Relaxed structures from a DFT study of N on O's site in HfO2 (P21/c)

They can include metastable forms and reference structures, such as a clean host or a free molecule. Learned potentials proposed many of the starting structures, and made any amorphous part.

A periodic cell (Hf48NO95, charge +4, net moment 1 μB), relaxed in HSE06:
144
Lattice="-4.2463 10.3485 -5.2284 4.2463 10.3485 5.2284 11.134 -5.1742 -5.2284" pbc="T T T"
Hf 7.771 7.592 -9.014
O 6.293 6.451 -7.908
O 6.655 3.89 -7.712
O 6.713 9.055 -7.735
O 8.567 1.868 -7.151
O 8.781 6.424 -7.196
O 3.414 6.876 -7.06
Hf 5.085 8.01 -6.76
Hf 5.035 2.772 -6.747
Hf -0.015 7.994 -6.729
O 9.123 4.425 -6.445
Hf 2.254 10.567 -6.351
Hf 7.343 0.203 -6.31
Hf 2.208 5.4 -6.326
Hf 7.336 10.54 -6.315
Hf 7.055 5.353 -6.238
O 9.079 -0.836 -6.05
O 3.927 4.294 -6.006
O 8.999 9.308 -5.989
O 3.936 9.483 -6.027
O -1.321 9.271 -5.717
O 5.794 1.349 -5.353
O 10.886 6.5 -5.362
O 0.662 11.672 -5.357
O 5.781 11.685 -5.36
O 10.913 -3.866 -5.339
O 10.964 1.262 -5.308
O 0.644 6.527 -5.329
O 5.682 6.519 -5.317
O 10.854 11.642 -5.339
O 6.223 3.867 -5.1
O 6.234 9.008 -5.114
O 1.148 9.074 -5.132
O 8.094 6.058 -4.578
O 8.141 0.936 -4.501
O 8.094 11.207 -4.461
O 2.993 11.271 -4.473
O -2.087 11.373 -4.547
O 2.937 6.067 -4.428
Hf -0.357 10.314 -4.199
Hf 9.791 -0.223 -4.133
Hf 4.602 4.957 -4.085
Hf 9.846 5.038 -4.079
Hf 4.678 10.14 -4.134
Hf 9.748 10.06 -4.15
Hf 9.775 15.307 -4.136
Hf 6.916 2.378 -3.707
Hf 12.051 2.352 -3.671
Hf 6.882 7.538 -3.684
Hf 1.775 7.571 -3.727
Hf 12.049 7.566 -3.687
Hf 11.817 12.632 -3.743
Hf 6.891 12.711 -3.726
Hf 1.872 12.764 -3.709
O 8.635 3.515 -3.516
O 8.607 -1.685 -3.408
O 3.44 3.488 -3.364
O 8.58 8.625 -3.374
O 3.443 8.685 -3.388
O 8.622 13.788 -3.419
O 3.511 13.876 -3.364
O -1.655 13.808 -3.317
O 10.465 1.243 -2.734
O 5.355 1.26 -2.738
O 0.179 6.429 -2.711
O 5.31 6.426 -2.714
O 10.465 6.429 -2.725
O 5.327 11.604 -2.732
O 10.439 11.554 -2.73
O 0.32 11.686 -2.734
O 5.326 16.797 -2.719
O 0.428 9.04 -2.596
O 5.804 -1.258 -2.506
O 0.685 3.911 -2.504
O 5.794 3.906 -2.501
O 10.941 3.928 -2.498
O 5.792 9.065 -2.501
O 10.918 9.074 -2.501
O 0.713 14.311 -2.484
O 5.838 14.269 -2.501
N -1.809 10.398 -2.267
O 2.586 1.578 -1.889
O 7.688 1.707 -1.879
O 7.681 6.808 -1.881
O 7.647 12.007 -1.86
O 2.563 17.206 -1.86
O 12.794 1.662 -1.829
O 2.49 6.877 -1.834
O 12.782 6.885 -1.827
O 2.57 12.047 -1.808
Hf -0.893 2.799 -1.545
Hf 4.244 2.779 -1.547
Hf 9.379 2.809 -1.539
Hf 4.222 7.962 -1.517
Hf 9.346 7.974 -1.509
Hf -0.746 13.217 -1.518
Hf 4.268 13.165 -1.509
Hf -0.762 7.748 -1.444
Hf 1.338 0.197 -1.081
Hf 1.41 5.329 -1.087
Hf 6.466 5.378 -1.08
Hf 11.604 5.389 -1.067
Hf 6.445 10.546 -1.088
Hf 1.364 10.583 -1.09
Hf 1.378 15.788 -1.083
O 8.172 4.265 -0.789
O 13.311 4.293 -0.775
O 2.984 9.42 -0.776
O 3.038 14.647 -0.759
O 3.043 4.215 -0.743
O 8.135 9.406 -0.747
O 4.881 6.486 -0.107
O 10.037 6.525 -0.107
O 4.885 11.665 -0.107
O 0.234 3.822 0.101
O 5.377 3.836 0.124
O 10.501 3.855 0.107
O 0.122 8.992 0.102
O 5.331 9.017 0.115
O 10.513 9.062 0.104
O 0.259 14.204 0.11
O 5.363 14.197 0.115
O 0.233 19.344 0.163
O 7.243 11.283 0.729
O 2.111 6.042 0.793
O 7.246 6.114 0.755
O 12.351 6.073 0.804
O 2.057 11.225 0.773
O 2.114 16.552 0.789
Hf 3.816 4.96 1.107
Hf 8.94 4.983 1.081
Hf 3.786 10.131 1.095
Hf 8.908 10.147 1.089
Hf 3.8 15.307 1.076
Hf 6.03 7.557 1.529
Hf 11.134 7.56 1.531
Hf 6.01 12.691 1.52
O 2.582 8.658 1.843
O 2.595 13.848 1.825
O 7.668 8.762 1.932
O 4.465 6.45 2.511
O 4.44 11.609 2.505
O 4.908 9.093 2.745
Hf 3.343 7.975 3.692

A periodic cell (Hf48NO95, charge +2, net moment 1 μB), relaxed in HSE06:
144
Lattice="-4.2463 10.3485 -5.2284 4.2463 10.3485 5.2284 11.134 -5.1742 -5.2284" pbc="T T T"
Hf 7.72 7.623 -9.036
O 6.368 6.415 -7.939
O 6.626 3.858 -7.752
O 6.72 9.067 -7.73
O 8.518 1.706 -7.052
O 3.454 6.848 -7.064
Hf 5.051 2.746 -6.765
Hf -0.008 7.993 -6.748
Hf 5.123 7.983 -6.747
Hf 7.328 0.209 -6.318
Hf 7.193 5.206 -6.343
Hf 2.221 5.39 -6.324
Hf 2.206 10.565 -6.32
Hf 7.352 10.574 -6.318
N 8.538 6.859 -6.139
O 9.044 -0.874 -6.022
O 3.94 4.284 -6.009
O 9.019 4.308 -6.015
O -1.21 9.473 -5.987
O 3.921 9.457 -6.029
O 9.086 9.497 -6.021
O 10.885 -3.828 -5.357
O 10.904 1.33 -5.352
O 5.763 11.692 -5.354
O 5.76 1.331 -5.338
O 0.657 6.51 -5.349
O 5.82 6.482 -5.298
O 10.983 6.506 -5.329
O 0.635 11.677 -5.329
O 10.91 11.683 -5.339
O 6.24 3.846 -5.087
O 1.118 9.031 -5.11
O 6.231 9.038 -5.126
O 8.374 6.446 -4.834
O 2.961 11.248 -4.452
O 8.091 0.91 -4.44
O 2.963 6.072 -4.438
O 8.083 11.245 -4.45
O -2.207 11.237 -4.337
Hf 9.905 4.926 -4.152
Hf 4.647 10.153 -4.151
Hf 9.783 15.288 -4.164
Hf 9.776 -0.188 -4.149
Hf 4.635 4.961 -4.112
Hf 9.786 10.149 -4.134
Hf -0.463 10.152 -4.121
Hf 6.891 2.37 -3.681
Hf 12.049 2.35 -3.697
Hf 12.058 7.54 -3.692
Hf 1.769 7.564 -3.708
Hf 6.829 7.639 -3.666
Hf 1.781 12.731 -3.703
Hf 6.872 12.72 -3.72
Hf 12.032 12.704 -3.71
O 8.644 -1.712 -3.4
O 3.464 3.48 -3.377
O 8.563 3.597 -3.404
O -1.657 8.655 -3.393
O 3.488 8.652 -3.398
O 8.563 8.703 -3.378
O 3.479 13.842 -3.396
O 8.582 13.817 -3.413
O -1.681 13.727 -3.283
O 10.467 6.411 -2.751
O 5.329 1.255 -2.72
O 10.453 1.256 -2.735
O 0.201 6.449 -2.734
O 5.317 6.445 -2.713
O 0.186 11.632 -2.702
O 5.316 11.592 -2.73
O 10.449 11.59 -2.726
O 5.352 16.788 -2.73
O 5.816 -1.26 -2.498
O 0.68 3.929 -2.504
O 5.784 3.918 -2.489
O 10.94 3.907 -2.519
O 0.672 9.105 -2.498
O 5.814 9.069 -2.506
O 10.916 9.071 -2.499
O 0.706 14.296 -2.502
O 5.809 14.263 -2.504
O 7.726 6.735 -2.006
O 2.514 1.692 -1.802
O 7.663 1.702 -1.843
O 12.776 1.709 -1.823
O 2.52 6.87 -1.816
O 12.775 6.881 -1.824
O 7.631 12.016 -1.843
O 2.528 12.058 -1.829
O 2.544 17.225 -1.836
Hf -0.905 2.81 -1.552
Hf 4.22 2.792 -1.509
Hf 9.354 2.819 -1.531
Hf -0.906 7.969 -1.544
Hf 4.216 7.958 -1.509
Hf 9.358 7.965 -1.546
Hf 4.243 13.157 -1.525
Hf -0.764 13.209 -1.439
Hf 1.329 0.205 -1.071
Hf 1.334 5.395 -1.098
Hf 6.459 5.377 -1.089
Hf 11.589 5.391 -1.089
Hf 1.375 10.566 -1.098
Hf 6.449 10.55 -1.07
Hf 1.367 15.767 -1.084
O 8.147 4.259 -0.762
O 13.3 4.289 -0.795
O 8.137 9.398 -0.766
O 3.056 9.46 -0.789
O 3.056 14.641 -0.788
O 3.008 4.244 -0.734
O 4.873 6.476 -0.101
O 10.028 6.508 -0.126
O 4.892 11.672 -0.111
O 5.352 3.843 0.124
O 0.219 3.852 0.089
O 10.486 3.856 0.099
O 0.232 9.013 0.115
O 5.366 9.003 0.112
O 10.493 9.023 0.115
O 0.265 14.207 0.128
O 5.379 14.19 0.111
O 0.232 19.37 0.12
O 7.245 6.119 0.734
O 2.067 6.012 0.816
O 12.354 6.069 0.782
O 2.107 11.219 0.804
O 7.221 11.245 0.778
O 2.105 16.42 0.787
Hf 3.778 4.935 1.113
Hf 8.92 4.968 1.084
Hf 3.803 10.13 1.099
Hf 8.916 10.121 1.09
Hf 3.815 15.315 1.08
Hf 6.023 7.548 1.527
Hf 11.156 7.549 1.524
Hf 6.015 12.713 1.533
O 2.616 8.626 1.813
O 2.613 13.828 1.816
O 7.719 8.671 1.854
O 4.453 6.435 2.502
O 4.45 11.608 2.503
O 4.929 9.097 2.74
Hf 3.362 7.969 3.698

A periodic cell (Hf48NO95, charge -1), relaxed in HSE06:
144
Lattice="-4.2463 10.3485 -5.2284 4.2463 10.3485 5.2284 11.134 -5.1742 -5.2284" pbc="T T T"
Hf 7.781 7.543 -8.931
O 6.19 6.492 -7.971
N 6.678 3.923 -7.754
O 6.687 9.108 -7.729
O 8.529 6.873 -7.06
O 8.544 1.688 -7.043
O 3.393 6.889 -7.037
Hf 5.148 2.834 -6.78
Hf -0.012 7.977 -6.757
Hf 5.12 7.974 -6.756
Hf 7.318 5.355 -6.356
Hf 7.34 0.216 -6.318
Hf 2.216 5.386 -6.311
Hf 2.214 10.564 -6.313
Hf 7.342 10.566 -6.316
O 9.054 -0.89 -6.017
O 3.916 4.292 -6.012
O 9.07 4.298 -6.023
O -1.188 9.479 -6.034
O 3.926 9.474 -6.022
O 9.051 9.464 -6.026
O 10.908 -3.843 -5.346
O 5.78 1.333 -5.339
O 10.899 1.331 -5.342
O 0.639 6.507 -5.343
O 5.76 6.499 -5.347
O 10.897 6.505 -5.34
O 0.644 11.683 -5.342
O 5.764 11.673 -5.347
O 10.878 11.687 -5.335
O 6.238 3.848 -5.081
O 1.12 9.017 -5.112
O 6.245 9.012 -5.116
O 8.09 0.882 -4.431
O 8.086 6.047 -4.416
O 2.954 6.055 -4.428
O -2.161 11.228 -4.44
O 2.954 11.226 -4.426
O 8.083 11.221 -4.437
Hf 9.799 -0.215 -4.139
Hf 4.673 4.959 -4.142
Hf 9.79 4.961 -4.142
Hf -0.455 10.129 -4.142
Hf 4.673 10.131 -4.142
Hf 9.802 10.131 -4.137
Hf 9.834 15.285 -4.108
Hf 6.897 2.371 -3.702
Hf 12.025 2.376 -3.7
Hf 1.771 7.545 -3.699
Hf 6.907 7.534 -3.71
Hf 12.025 7.541 -3.695
Hf 1.769 12.721 -3.695
Hf 6.898 12.714 -3.695
Hf 11.984 12.778 -3.665
O 8.605 -1.693 -3.402
O 3.483 3.472 -3.402
O 8.615 3.463 -3.407
O -1.615 8.623 -3.422
O 3.488 8.638 -3.411
O 8.616 8.636 -3.408
O -1.638 13.818 -3.41
O 3.481 13.814 -3.41
O 8.553 13.835 -3.417
O 5.325 1.26 -2.728
O 10.452 1.263 -2.73
O 0.21 6.427 -2.727
O 5.33 6.432 -2.729
O 10.458 6.426 -2.724
O 0.2 11.601 -2.728
O 5.307 11.604 -2.728
O 10.447 11.564 -2.718
O 5.327 16.78 -2.729
O 5.801 -1.25 -2.497
O 0.676 3.916 -2.493
O 5.799 3.918 -2.486
O 10.932 3.915 -2.494
O 0.686 9.092 -2.496
O 5.807 9.095 -2.504
O 10.938 9.073 -2.493
O 0.673 14.267 -2.491
O 5.79 14.268 -2.495
O 2.519 1.713 -1.821
O 7.642 1.709 -1.814
O 12.774 1.704 -1.823
O 2.523 6.882 -1.815
O 7.641 6.884 -1.812
O 12.78 6.87 -1.817
O 7.641 12.041 -1.837
O 2.512 12.059 -1.813
O 2.518 17.236 -1.817
Hf -0.892 2.799 -1.522
Hf 4.231 2.804 -1.524
Hf 9.359 2.803 -1.526
Hf -0.898 7.976 -1.529
Hf 4.239 7.979 -1.531
Hf 9.362 7.971 -1.525
Hf -0.903 13.146 -1.527
Hf 4.229 13.151 -1.524
Hf 1.333 0.213 -1.093
Hf 1.334 5.39 -1.085
Hf 6.458 5.39 -1.085
Hf 11.6 5.382 -1.069
Hf 1.33 10.561 -1.084
Hf 6.469 10.572 -1.095
Hf 1.33 15.75 -1.065
O 3.048 4.296 -0.79
O 8.167 4.294 -0.795
O 13.296 4.276 -0.786
O 3.05 9.471 -0.801
O 8.177 9.467 -0.795
O 3.043 14.645 -0.798
O 4.888 6.505 -0.114
O 10.01 6.501 -0.113
O 4.891 11.68 -0.116
O 0.239 3.847 0.117
O 5.361 3.845 0.123
O 10.475 3.839 0.114
O 0.245 9.018 0.118
O 5.365 9.013 0.108
O 10.491 9.014 0.117
O 0.233 14.189 0.121
O 5.356 14.193 0.118
O 0.256 19.368 0.059
O 2.08 6.056 0.797
O 7.203 6.051 0.799
O 12.328 6.055 0.807
O 2.081 11.226 0.796
O 7.206 11.231 0.794
O 2.069 16.391 0.801
Hf 3.793 4.961 1.095
Hf 8.919 4.958 1.089
Hf 3.797 10.133 1.081
Hf 8.924 10.138 1.082
Hf 3.772 15.317 1.088
Hf 6.021 7.548 1.526
Hf 11.154 7.54 1.529
Hf 6.019 12.726 1.527
O 2.607 8.644 1.815
O 7.737 8.64 1.813
O 2.609 13.806 1.821
O 4.45 6.433 2.502
O 4.45 11.604 2.495
O 4.929 9.095 2.708
Hf 3.355 7.98 3.699

A periodic cell (Hf48NO95, charge +4, net moment 1 μB), relaxed in DD-r2SCAN (22% exact exchange):
144
Lattice="-4.2408 10.328 -5.2028 4.2408 10.328 5.2028 11.0645 -5.164 -5.2028" pbc="T T T"
Hf 7.703 7.581 -8.969
O 6.229 6.442 -7.866
O 6.607 3.892 -7.678
O 6.663 9.042 -7.699
O 8.712 6.422 -7.151
O 8.492 1.88 -7.103
O 3.358 6.888 -7.006
Hf 4.992 2.768 -6.714
Hf -0.035 7.976 -6.698
Hf 5.039 7.994 -6.726
O 9.059 4.427 -6.387
Hf 7.288 0.205 -6.283
Hf 2.175 5.389 -6.296
Hf 2.222 10.547 -6.322
Hf 7.277 10.519 -6.283
Hf 6.999 5.345 -6.206
O 9.03 -0.81 -6.038
O 3.905 4.313 -5.997
O 8.943 9.305 -5.971
O 3.915 9.49 -6.018
O -1.332 9.256 -5.694
O 10.834 -3.853 -5.309
O 10.885 1.267 -5.275
O 5.743 1.351 -5.326
O 0.617 6.519 -5.3
O 5.631 6.512 -5.286
O 10.809 6.493 -5.335
O 10.777 11.624 -5.309
O 0.637 11.654 -5.331
O 5.728 11.667 -5.328
O 6.178 3.858 -5.077
O 6.192 8.992 -5.093
O 1.13 9.058 -5.111
O 8.072 0.918 -4.462
O 8.03 6.044 -4.543
O -2.102 11.339 -4.515
O 2.89 6.037 -4.387
O 2.949 11.233 -4.436
O 8.027 11.172 -4.423
Hf -0.37 10.295 -4.18
Hf 9.732 -0.217 -4.111
Hf 4.565 4.953 -4.064
Hf 9.783 5.032 -4.063
Hf 9.69 10.048 -4.128
Hf 4.643 10.127 -4.114
Hf 9.714 15.285 -4.116
Hf 6.867 2.38 -3.69
Hf 11.978 2.354 -3.654
Hf 6.833 7.532 -3.665
Hf 1.75 7.561 -3.708
Hf 11.975 7.556 -3.672
Hf 11.746 12.617 -3.724
Hf 1.847 12.745 -3.693
Hf 6.843 12.694 -3.708
O 8.593 3.494 -3.518
O 8.569 -1.701 -3.41
O 3.426 3.464 -3.367
O 8.54 8.597 -3.372
O 3.427 8.651 -3.391
O 8.585 13.744 -3.421
O 3.495 13.833 -3.365
O -1.65 13.772 -3.315
O 10.397 1.241 -2.715
O 5.314 1.259 -2.723
O 0.159 6.418 -2.693
O 5.267 6.415 -2.697
O 10.397 6.419 -2.709
O 10.373 11.538 -2.713
O 5.285 11.584 -2.715
O 0.303 11.662 -2.72
O 5.283 16.766 -2.703
O 0.417 9.026 -2.584
O 5.772 -1.25 -2.499
O 0.68 3.908 -2.496
O 5.762 3.904 -2.494
O 10.884 3.925 -2.493
O 5.759 9.053 -2.493
O 10.863 9.065 -2.494
O 5.807 14.247 -2.495
O 0.707 14.285 -2.478
N -1.81 10.383 -2.24
O 2.557 1.589 -1.869
O 7.63 1.727 -1.854
O 7.623 6.817 -1.856
O 12.711 1.679 -1.804
O 2.453 6.889 -1.806
O 12.697 6.895 -1.8
O 2.535 12.046 -1.783
O 7.588 12.008 -1.834
O 2.532 17.187 -1.841
Hf -0.894 2.794 -1.537
Hf 4.219 2.774 -1.54
Hf 9.329 2.804 -1.532
Hf 4.196 7.947 -1.509
Hf 9.297 7.959 -1.503
Hf 4.241 13.139 -1.503
Hf -0.748 13.191 -1.513
Hf -0.769 7.74 -1.429
Hf 1.322 0.196 -1.076
Hf 1.392 5.322 -1.083
Hf 6.427 5.368 -1.076
Hf 11.539 5.379 -1.065
Hf 6.407 10.527 -1.084
Hf 1.349 10.561 -1.086
Hf 1.364 15.756 -1.079
O 3.035 4.229 -0.759
O 8.141 4.278 -0.803
O 13.253 4.308 -0.789
O 2.98 9.426 -0.791
O 8.104 9.408 -0.762
O 3.031 14.637 -0.77
O 4.847 6.479 -0.103
O 9.979 6.517 -0.105
O 4.851 11.647 -0.103
O 0.238 3.817 0.096
O 5.354 3.83 0.118
O 10.454 3.849 0.101
O 0.135 8.98 0.096
O 5.31 9.002 0.11
O 10.466 9.044 0.098
O 0.263 14.179 0.105
O 5.343 14.171 0.109
O 0.232 19.308 0.156
O 7.196 11.248 0.737
O 2.087 6.017 0.804
O 12.274 6.043 0.818
O 7.199 6.089 0.765
O 2.033 11.187 0.786
O 2.098 16.512 0.796
Hf 3.799 4.957 1.1
Hf 8.899 4.98 1.075
Hf 3.769 10.118 1.089
Hf 8.869 10.134 1.081
Hf 3.786 15.283 1.071
Hf 6 7.547 1.52
Hf 11.08 7.551 1.522
Hf 5.981 12.672 1.511
O 2.587 8.624 1.816
O 2.599 13.807 1.8
O 7.644 8.735 1.908
O 4.441 6.437 2.502
O 4.416 11.587 2.497
O 4.896 9.078 2.727
Hf 3.336 7.96 3.674

A periodic cell (Hf48NO95, charge +2, net moment 1 μB), relaxed in DD-r2SCAN (22% exact exchange):
144
Lattice="-4.2408 10.328 -5.2028 4.2408 10.328 5.2028 11.0645 -5.164 -5.2028" pbc="T T T"
Hf 7.656 7.607 -8.99
O 6.301 6.403 -7.895
O 6.578 3.852 -7.72
O 6.673 9.049 -7.694
O 8.44 1.724 -6.999
O 3.401 6.854 -7.012
Hf 5.009 2.738 -6.731
Hf -0.026 7.974 -6.713
Hf 5.08 7.962 -6.713
Hf 7.272 0.206 -6.287
Hf 7.14 5.195 -6.316
Hf 2.189 5.375 -6.293
Hf 2.176 10.54 -6.288
Hf 7.296 10.549 -6.288
N 8.467 6.861 -6.101
O 8.997 -0.852 -6.01
O 3.918 4.295 -5.997
O 8.97 4.321 -6.008
O -1.208 9.474 -5.973
O 3.899 9.456 -6.016
O 9.037 9.494 -6.007
O 10.81 -3.821 -5.324
O 5.709 1.329 -5.307
O 10.828 1.33 -5.32
O 0.631 6.498 -5.317
O 5.769 6.468 -5.269
O 10.908 6.496 -5.301
O 0.611 11.655 -5.298
O 5.712 11.669 -5.323
O 10.834 11.661 -5.307
O 6.2 3.835 -5.068
O 1.104 9.01 -5.089
O 6.194 9.015 -5.105
O 8.308 6.422 -4.799
O 8.025 0.889 -4.401
O 2.92 6.038 -4.397
O 2.92 11.204 -4.411
O 8.017 11.204 -4.412
O -2.222 11.195 -4.297
Hf 9.719 -0.186 -4.127
Hf 9.844 4.923 -4.135
Hf 4.601 4.953 -4.091
Hf -0.471 10.134 -4.1
Hf 4.616 10.134 -4.129
Hf 9.728 10.131 -4.113
Hf 9.725 15.261 -4.143
Hf 11.976 2.349 -3.68
Hf 6.843 2.367 -3.663
Hf 11.987 7.528 -3.674
Hf 1.748 7.551 -3.689
Hf 6.787 7.621 -3.651
Hf 1.761 12.707 -3.685
Hf 6.827 12.697 -3.702
Hf 11.96 12.681 -3.692
O 8.607 -1.73 -3.401
O 3.452 3.451 -3.378
O 8.517 3.58 -3.402
O -1.643 8.614 -3.396
O 3.475 8.613 -3.398
O 8.523 8.67 -3.375
O 3.466 13.795 -3.394
O 8.543 13.77 -3.413
O -1.673 13.687 -3.279
O 5.287 1.249 -2.701
O 10.386 1.251 -2.717
O 0.185 6.433 -2.715
O 5.278 6.429 -2.695
O 10.402 6.397 -2.734
O 0.172 11.606 -2.685
O 5.275 11.567 -2.711
O 10.383 11.565 -2.707
O 5.31 16.753 -2.711
O 5.787 -1.256 -2.49
O 0.676 3.923 -2.495
O 5.754 3.911 -2.48
O 10.884 3.901 -2.512
O 0.668 9.088 -2.49
O 5.783 9.054 -2.495
O 10.863 9.055 -2.492
O 5.78 14.237 -2.496
O 0.701 14.268 -2.493
O 7.675 6.731 -1.983
O 2.481 1.708 -1.773
O 7.607 1.715 -1.818
O 12.693 1.726 -1.797
O 2.487 6.877 -1.787
O 12.692 6.888 -1.795
O 7.575 12.011 -1.816
O 2.495 12.056 -1.799
O 2.509 17.212 -1.806
Hf -0.904 2.801 -1.543
Hf 4.196 2.782 -1.501
Hf 9.306 2.81 -1.522
Hf -0.904 7.95 -1.536
Hf 4.193 7.94 -1.5
Hf 9.311 7.947 -1.538
Hf 4.219 13.127 -1.515
Hf -0.761 13.181 -1.435
Hf 1.317 0.2 -1.066
Hf 1.322 5.381 -1.092
Hf 6.421 5.362 -1.082
Hf 11.527 5.376 -1.085
Hf 1.363 10.541 -1.092
Hf 6.411 10.526 -1.065
Hf 1.355 15.732 -1.077
O 8.116 4.264 -0.77
O 13.247 4.301 -0.81
O 8.105 9.393 -0.776
O 3.055 9.463 -0.804
O 3.054 14.633 -0.801
O 3.005 4.255 -0.747
O 4.842 6.464 -0.095
O 9.971 6.495 -0.121
O 4.86 11.65 -0.105
O 0.224 3.842 0.084
O 5.332 3.833 0.121
O 10.442 3.845 0.094
O 0.236 8.994 0.109
O 5.345 8.981 0.109
O 10.448 9.002 0.11
O 0.272 14.177 0.123
O 5.36 14.158 0.107
O 0.237 19.328 0.115
O 7.198 6.089 0.749
O 2.042 5.979 0.831
O 12.281 6.036 0.796
O 2.081 11.173 0.821
O 7.173 11.203 0.793
O 2.08 16.363 0.804
Hf 3.763 4.929 1.108
Hf 8.882 4.96 1.08
Hf 3.789 10.113 1.095
Hf 8.876 10.103 1.086
Hf 3.801 15.287 1.076
Hf 5.995 7.536 1.522
Hf 11.104 7.537 1.516
Hf 5.988 12.691 1.526
O 2.624 8.586 1.785
O 7.699 8.635 1.832
O 2.622 13.777 1.788
O 4.431 6.418 2.496
O 4.428 11.581 2.497
O 4.917 9.08 2.723
Hf 3.357 7.949 3.681

A periodic cell (Hf48NO95, charge -1), relaxed in DD-r2SCAN (22% exact exchange):
144
Lattice="-4.2408 10.328 -5.2028 4.2408 10.328 5.2028 11.0645 -5.164 -5.2028" pbc="T T T"
Hf 7.717 7.532 -8.889
O 6.133 6.478 -7.928
N 6.629 3.918 -7.719
O 6.64 9.091 -7.698
O 8.471 1.702 -6.992
O 3.343 6.895 -6.986
O 8.454 6.879 -7.008
Hf 5.105 2.826 -6.747
Hf -0.028 7.958 -6.724
Hf 5.077 7.955 -6.723
Hf 7.286 0.213 -6.288
Hf 7.264 5.342 -6.325
Hf 2.185 5.372 -6.281
Hf 2.184 10.54 -6.283
Hf 7.287 10.542 -6.286
O 9.007 -0.869 -6.006
O 3.892 4.301 -5.999
O 9.024 4.309 -6.01
O -1.184 9.48 -6.023
O 3.904 9.475 -6.01
O 9.005 9.466 -6.015
O 10.834 -3.834 -5.316
O 5.731 1.333 -5.309
O 10.826 1.331 -5.311
O 0.615 6.496 -5.312
O 5.711 6.488 -5.316
O 10.824 6.494 -5.309
O 0.62 11.661 -5.311
O 5.715 11.652 -5.316
O 10.805 11.665 -5.305
O 6.199 3.839 -5.061
O 1.108 8.997 -5.093
O 6.207 8.992 -5.097
O 8.025 0.861 -4.393
O 2.913 6.023 -4.389
O 8.021 6.015 -4.376
O -2.175 11.187 -4.402
O 2.914 11.183 -4.387
O 8.017 11.179 -4.398
Hf 9.742 -0.211 -4.119
Hf 4.64 4.952 -4.121
Hf 9.733 4.954 -4.122
Hf -0.462 10.113 -4.122
Hf 4.641 10.115 -4.122
Hf 9.745 10.115 -4.117
Hf 9.777 15.258 -4.089
Hf 6.852 2.37 -3.685
Hf 11.956 2.374 -3.683
Hf 1.751 7.534 -3.682
Hf 6.862 7.523 -3.693
Hf 11.955 7.53 -3.679
Hf 1.749 12.699 -3.678
Hf 6.852 12.692 -3.678
Hf 11.917 12.754 -3.651
O 8.568 -1.708 -3.403
O 3.471 3.445 -3.403
O 8.578 3.436 -3.408
O -1.601 8.586 -3.424
O 3.477 8.601 -3.412
O 8.579 8.6 -3.41
O -1.624 13.771 -3.412
O 3.47 13.767 -3.412
O 8.517 13.787 -3.421
O 5.286 1.255 -2.71
O 10.388 1.259 -2.712
O 0.196 6.412 -2.709
O 5.29 6.417 -2.711
O 10.394 6.412 -2.706
O 10.384 11.54 -2.701
O 0.186 11.576 -2.71
O 5.268 11.578 -2.71
O 5.288 16.745 -2.711
O 5.773 -1.246 -2.491
O 0.673 3.91 -2.487
O 5.771 3.912 -2.479
O 10.879 3.91 -2.488
O 0.683 9.076 -2.49
O 5.779 9.079 -2.497
O 10.885 9.058 -2.487
O 0.671 14.241 -2.485
O 5.762 14.241 -2.488
O 2.489 1.729 -1.795
O 7.587 1.726 -1.787
O 12.693 1.72 -1.797
O 2.493 6.889 -1.789
O 7.585 6.891 -1.785
O 12.699 6.877 -1.792
O 7.585 12.038 -1.811
O 2.481 12.056 -1.786
O 2.487 17.222 -1.791
Hf -0.889 2.79 -1.516
Hf 4.208 2.795 -1.516
Hf 9.312 2.795 -1.519
Hf -0.895 7.957 -1.521
Hf 4.217 7.96 -1.523
Hf 9.315 7.952 -1.517
Hf -0.9 13.117 -1.52
Hf 4.207 13.122 -1.517
Hf 1.323 0.209 -1.09
Hf 1.324 5.376 -1.081
Hf 6.423 5.376 -1.081
Hf 11.54 5.368 -1.065
Hf 1.32 10.537 -1.079
Hf 6.434 10.547 -1.091
Hf 1.32 15.715 -1.062
O 3.046 4.308 -0.805
O 8.14 4.306 -0.81
O 13.245 4.288 -0.802
O 3.049 9.473 -0.816
O 8.15 9.468 -0.81
O 3.041 14.637 -0.813
O 4.858 6.495 -0.109
O 9.956 6.491 -0.107
O 4.861 11.659 -0.111
O 0.246 3.837 0.111
O 5.343 3.836 0.117
O 10.432 3.83 0.108
O 0.252 8.998 0.112
O 5.347 8.994 0.101
O 10.448 8.994 0.111
O 0.24 14.159 0.114
O 5.338 14.163 0.112
O 0.262 19.326 0.053
O 2.059 6.024 0.811
O 7.157 6.019 0.812
O 12.258 6.024 0.819
O 2.061 11.183 0.809
O 7.161 11.189 0.808
O 2.048 16.338 0.814
Hf 3.781 4.954 1.089
Hf 8.881 4.951 1.084
Hf 3.785 10.116 1.075
Hf 8.886 10.121 1.077
Hf 3.761 15.289 1.083
Hf 5.996 7.537 1.518
Hf 11.103 7.528 1.521
Hf 5.994 12.704 1.518
O 2.616 8.606 1.787
O 7.72 8.603 1.786
O 2.617 13.759 1.793
O 4.431 6.418 2.494
O 4.431 11.579 2.487
O 4.921 9.079 2.689
Hf 3.353 7.961 3.68
